Relaxed structures from a DFT study of 1,3-dimethylimidazol-2-ylidene adsorbed on bare θ-TaN(0001), ending in Ta

They can include metastable forms and reference structures, such as a clean host or a free molecule. Learned potentials proposed many of the starting structures, and made any amorphous part.

A slab (C5H8N38Ta48), relaxed in r2SCAN+rVV10 with the first 36 atoms held:
99
Lattice="10.1499 0 0 -5.0749 8.79 0 0 0 30" pbc="T T F"
Ta 0 0 5
Ta 5.075 0 5
Ta 2.537 1.465 5
Ta 7.612 1.465 5
Ta 0 2.93 5
Ta 5.075 2.93 5
Ta -2.537 4.395 5
Ta 2.537 4.395 5
Ta 0 5.86 5
Ta 5.075 5.86 5
Ta -2.537 7.325 5
Ta 2.537 7.325 5
N 3.383 0 6.44
N 8.458 0 6.44
N 0.846 1.465 6.44
N 5.921 1.465 6.44
N -1.692 2.93 6.44
N 3.383 2.93 6.44
N 0.846 4.395 6.44
N 5.921 4.395 6.44
N -1.692 5.86 6.44
N 3.383 5.86 6.44
N -4.229 7.325 6.44
N 0.846 7.325 6.44
Ta 0 0 7.88
Ta 5.075 0 7.88
Ta 2.537 1.465 7.88
Ta 7.612 1.465 7.88
Ta 0 2.93 7.88
Ta 5.075 2.93 7.88
Ta -2.537 4.395 7.88
Ta 2.537 4.395 7.88
Ta 0 5.86 7.88
Ta 5.075 5.86 7.88
Ta -2.537 7.325 7.88
Ta 2.537 7.325 7.88
N 8.458 0 9.32
N 0.846 1.465 9.322
N 5.919 1.463 9.324
N -1.693 2.931 9.324
N 3.383 2.93 9.32
N 0.844 4.395 9.324
N 5.922 4.395 9.324
N -1.694 5.856 9.324
N 3.383 5.861 9.322
N -4.229 7.323 9.324
N 0.842 7.325 9.325
N -1.69 8.787 9.325
Ta 0.001 0.003 10.763
Ta 2.545 1.462 10.765
Ta 7.611 1.464 10.761
Ta 0 2.93 10.768
Ta 5.075 2.929 10.761
Ta 2.54 4.398 10.763
Ta 7.61 4.391 10.778
Ta -0.005 5.858 10.77
Ta 5.075 5.86 10.768
Ta -2.537 7.32 10.77
Ta 2.531 7.33 10.765
Ta -0.002 8.787 10.78
N 0.86 1.464 12.178
N 5.918 1.46 12.193
N 3.379 2.932 12.177
N 8.462 2.918 12.195
N 0.849 4.389 12.175
N 5.908 4.392 12.195
N -1.694 5.857 12.197
N 3.375 5.872 12.178
N 0.841 7.319 12.193
N 5.914 7.325 12.175
N -1.694 8.783 12.193
N 3.387 8.787 12.177
Ta 2.511 1.464 13.633
Ta 0.053 2.938 13.646
Ta 2.492 4.412 13.64
Ta 5.054 5.91 13.646
Ta 2.55 7.302 13.633
Ta -5.037 8.759 13.64
Ta 5.075 0 13.714
Ta 7.642 1.43 13.661
Ta 5.03 2.938 13.661
Ta 7.601 4.376 13.667
Ta -0.007 5.861 13.65
Ta -2.533 7.319 13.65
C 5.897 1.425 15.237
C 7.664 2.962 15.607
C 6.344 3.724 15.606
N 7.301 1.538 15.713
N 5.293 2.698 15.713
H -1.703 3.235 16.309
H 6.19 4.541 16.307
H 3.73 1.875 16.785
H 2.298 8.562 16.783
C 7.73 0.796 16.892
H 8.821 0.793 16.93
C 4.432 2.702 16.89
H 3.878 3.642 16.919
H 7.315 1.242 17.802
H 5.023 2.577 17.803

A slab (C5H8N38Ta48), relaxed in r2SCAN+rVV10 with the first 36 atoms held:
99
Lattice="10.1499 0 0 -5.0749 8.79 0 0 0 30" pbc="T T F"
Ta 0 0 5
Ta 5.075 0 5
Ta 2.537 1.465 5
Ta 7.612 1.465 5
Ta 0 2.93 5
Ta 5.075 2.93 5
Ta -2.537 4.395 5
Ta 2.537 4.395 5
Ta 0 5.86 5
Ta 5.075 5.86 5
Ta -2.537 7.325 5
Ta 2.537 7.325 5
N 3.383 0 6.44
N 8.458 0 6.44
N 0.846 1.465 6.44
N 5.921 1.465 6.44
N -1.692 2.93 6.44
N 3.383 2.93 6.44
N 0.846 4.395 6.44
N 5.921 4.395 6.44
N -1.692 5.86 6.44
N 3.383 5.86 6.44
N -4.229 7.325 6.44
N 0.846 7.325 6.44
Ta 0 0 7.88
Ta 5.075 0 7.88
Ta 2.537 1.465 7.88
Ta 7.612 1.465 7.88
Ta 0 2.93 7.88
Ta 5.075 2.93 7.88
Ta -2.537 4.395 7.88
Ta 2.537 4.395 7.88
Ta 0 5.86 7.88
Ta 5.075 5.86 7.88
Ta -2.537 7.325 7.88
Ta 2.537 7.325 7.88
N 3.382 0.003 9.322
N 8.457 0.002 9.325
N 0.845 1.464 9.326
N 5.925 1.464 9.322
N 3.382 2.925 9.322
N 8.457 2.926 9.325
N 0.844 4.393 9.319
N 5.922 4.393 9.319
N -1.693 5.861 9.318
N 3.382 5.857 9.318
N 0.847 7.326 9.319
N 5.919 7.325 9.319
Ta 5.077 0.002 10.766
Ta 10.148 -0.001 10.769
Ta 2.535 1.464 10.784
Ta 7.615 1.464 10.785
Ta -0.002 2.929 10.769
Ta 5.076 2.927 10.767
Ta -2.535 4.395 10.766
Ta 2.536 4.388 10.762
Ta -0.001 5.862 10.76
Ta 5.074 5.857 10.76
Ta -2.538 7.33 10.763
Ta 2.539 7.323 10.766
N 0.836 1.464 12.206
N 5.911 1.463 12.184
N -1.687 2.936 12.195
N 3.394 2.929 12.183
N 0.843 4.405 12.169
N 5.925 4.394 12.171
N 3.376 5.837 12.177
N -1.7 5.88 12.178
N 0.85 7.322 12.171
N 5.918 7.311 12.169
N -1.68 8.787 12.184
N 3.388 8.782 12.196
Ta 5.081 0.013 13.64
Ta 5.083 2.911 13.642
Ta 2.546 4.384 13.627
Ta 7.589 4.432 13.635
Ta 5.072 5.819 13.63
Ta -0.003 5.901 13.629
Ta -2.533 7.333 13.629
Ta 2.519 7.283 13.636
Ta 2.504 1.462 13.703
Ta 7.639 1.465 13.723
Ta 0.027 3.017 13.689
Ta 5.101 8.702 13.689
C 9.229 1.464 15.259
N -0.129 0.308 15.734
C 1.28 0.705 15.669
C 1.281 2.226 15.671
N -0.129 2.621 15.734
H 1.902 0.164 16.376
H 1.899 2.766 16.381
H -1.663 3.585 16.729
H 3.414 8.137 16.737
C -0.603 3.38 16.886
H -0.056 4.323 16.934
H 5.021 7.396 16.935
C 4.476 8.34 16.889
H 9.692 0.122 17.811
H -0.465 2.808 17.809

A slab (C5H8N38Ta48), relaxed in rev-vdW-DF2 with the first 36 atoms held:
99
Lattice="10.1844 0 0 -5.0922 8.8199 0 0 0 30.102" pbc="T T F"
Ta 0 0 5.017
Ta 5.092 0 5.017
Ta 2.546 1.47 5.017
Ta 7.638 1.47 5.017
Ta 0 2.94 5.017
Ta 5.092 2.94 5.017
Ta -2.546 4.41 5.017
Ta 2.546 4.41 5.017
Ta 0 5.88 5.017
Ta 5.092 5.88 5.017
Ta -2.546 7.35 5.017
Ta 2.546 7.35 5.017
N 3.394 0 6.462
N 8.487 0 6.462
N 0.849 1.47 6.462
N 5.941 1.47 6.462
N -1.698 2.94 6.462
N 3.395 2.94 6.462
N 0.849 4.41 6.462
N 5.941 4.41 6.462
N -1.698 5.88 6.462
N 3.394 5.88 6.462
N -4.243 7.35 6.462
N 0.849 7.35 6.462
Ta 0 0 7.907
Ta 5.092 0 7.907
Ta 2.546 1.47 7.907
Ta 7.638 1.47 7.907
Ta 0 2.94 7.907
Ta 5.092 2.94 7.907
Ta -2.546 4.41 7.907
Ta 2.546 4.41 7.907
Ta 0 5.88 7.907
Ta 5.092 5.88 7.907
Ta -2.546 7.35 7.907
Ta 2.546 7.35 7.907
N 8.483 0 9.357
N 0.848 1.47 9.352
N 5.943 1.467 9.357
N 3.396 2.941 9.354
N 8.486 2.938 9.356
N 0.848 4.411 9.356
N 5.941 4.41 9.352
N -1.696 5.88 9.356
N 3.393 5.88 9.356
N 0.846 7.346 9.357
N -4.243 7.351 9.354
N -1.697 8.819 9.356
Ta 10.178 0.006 10.802
Ta 2.548 1.474 10.8
Ta 7.636 1.467 10.816
Ta -0.001 2.94 10.796
Ta 5.101 2.937 10.802
Ta -2.546 4.409 10.796
Ta 2.546 4.411 10.804
Ta -0.002 5.876 10.815
Ta 5.094 5.883 10.8
Ta 2.541 7.349 10.807
Ta -2.546 7.35 10.804
Ta 0.001 8.815 10.807
N 3.389 0.001 12.215
N 0.852 1.469 12.219
N 5.94 1.465 12.235
N 3.409 2.939 12.218
N 8.485 2.937 12.236
N 0.852 4.397 12.235
N 5.939 4.412 12.219
N -1.711 5.876 12.235
N 3.398 5.875 12.215
N 0.846 7.346 12.241
N -4.251 7.362 12.218
N 3.391 8.817 12.235
Ta 2.581 1.444 13.681
Ta 0.028 2.91 13.703
Ta 5.067 2.942 13.677
Ta 2.597 4.417 13.686
Ta 7.598 4.42 13.703
Ta -0.014 5.856 13.714
Ta 5.052 5.897 13.681
Ta -2.566 7.398 13.686
Ta 2.54 7.35 13.695
Ta -5.078 8.799 13.677
Ta 0.003 8.815 13.695
Ta 7.638 1.469 13.755
C 8.461 2.895 15.285
C 0.043 4.435 15.671
C -1.273 5.194 15.671
N -0.316 3.005 15.768
N -2.332 4.168 15.768
H 0.837 4.712 16.371
H -1.43 6.02 16.372
H -0.252 1.225 16.837
H 6.279 3.333 16.837
C 0.113 2.255 16.947
C 6.988 4.165 16.947
H 1.213 2.244 16.985
H 6.428 5.111 16.985
H -0.299 2.704 17.867
H 7.582 4.033 17.867

A slab (C5H8N38Ta48), relaxed in vdW-DF2 with the first 36 atoms held:
99
Lattice="10.427 0 0 -5.2135 9.03 0 0 0 30.819" pbc="T T F"
Ta 0 0 5.137
Ta 5.214 0 5.137
Ta 2.606 1.505 5.137
Ta 7.82 1.505 5.137
Ta 0 3.01 5.137
Ta 5.214 3.01 5.137
Ta -2.606 4.515 5.137
Ta 2.606 4.515 5.137
Ta 0 6.02 5.137
Ta 5.213 6.02 5.137
Ta -2.606 7.525 5.137
Ta 2.606 7.525 5.137
N 3.475 0 6.616
N 8.689 0 6.616
N 0.869 1.505 6.616
N 6.083 1.505 6.616
N -1.738 3.01 6.616
N 3.475 3.01 6.616
N 0.869 4.515 6.616
N 6.083 4.515 6.616
N -1.738 6.02 6.616
N 3.475 6.02 6.616
N -4.345 7.525 6.616
N 0.869 7.525 6.616
Ta 0 0 8.095
Ta 5.214 0 8.095
Ta 2.606 1.505 8.095
Ta 7.82 1.505 8.095
Ta 0 3.01 8.095
Ta 5.214 3.01 8.095
Ta -2.606 4.515 8.095
Ta 2.606 4.515 8.095
Ta 0 6.02 8.095
Ta 5.213 6.02 8.095
Ta -2.606 7.525 8.095
Ta 2.606 7.525 8.095
N 8.685 0 9.579
N 0.868 1.506 9.573
N 6.084 1.501 9.579
N 3.476 3.01 9.575
N 8.688 3.008 9.579
N 0.867 4.517 9.579
N 6.083 4.515 9.573
N -1.736 6.019 9.579
N 3.474 6.02 9.578
N -4.345 7.526 9.575
N 0.866 7.52 9.58
N -1.737 9.029 9.578
Ta 10.418 0.008 11.058
Ta 2.608 1.51 11.056
Ta 7.818 1.502 11.077
Ta -0.002 3.011 11.056
Ta 5.225 3.006 11.058
Ta -2.604 4.514 11.056
Ta 2.606 4.515 11.06
Ta -0.003 6.014 11.079
Ta 5.217 6.024 11.056
Ta -2.606 7.525 11.06
Ta 2.6 7.523 11.066
Ta 0.001 9.024 11.066
N 3.466 0.001 12.495
N 0.869 1.512 12.502
N 6.085 1.496 12.52
N 3.495 3.009 12.496
N 8.687 3.006 12.525
N 0.869 4.498 12.524
N 6.088 4.519 12.502
N -1.752 6.012 12.524
N 3.481 6.012 12.495
N 0.864 7.516 12.531
N 6.072 7.541 12.496
N 3.467 9.028 12.52
Ta 2.651 1.473 14.009
Ta 0.045 2.968 14.044
Ta 5.182 3.008 14.001
Ta 2.678 4.522 14.01
Ta 7.762 4.533 14.044
Ta 5.164 6.042 14.009
Ta 2.596 7.526 14.027
Ta -2.637 7.59 14.01
Ta 0.006 9.022 14.027
Ta 5.228 9.002 14.001
Ta 7.824 1.511 14.104
Ta -0.016 5.992 14.069
C 8.657 2.953 15.672
N -0.341 3.069 16.145
N -2.383 4.25 16.146
C 0.006 4.521 16.088
C -1.296 5.275 16.088
H 0.795 4.789 16.782
H -1.457 6.092 16.782
H -0.254 1.284 17.238
H 6.455 3.436 17.24
C 0.084 2.313 17.351
H 1.173 2.332 17.414
C 7.179 4.241 17.352
H 6.653 5.195 17.417
H -0.356 2.754 18.252
H 7.781 4.079 18.253
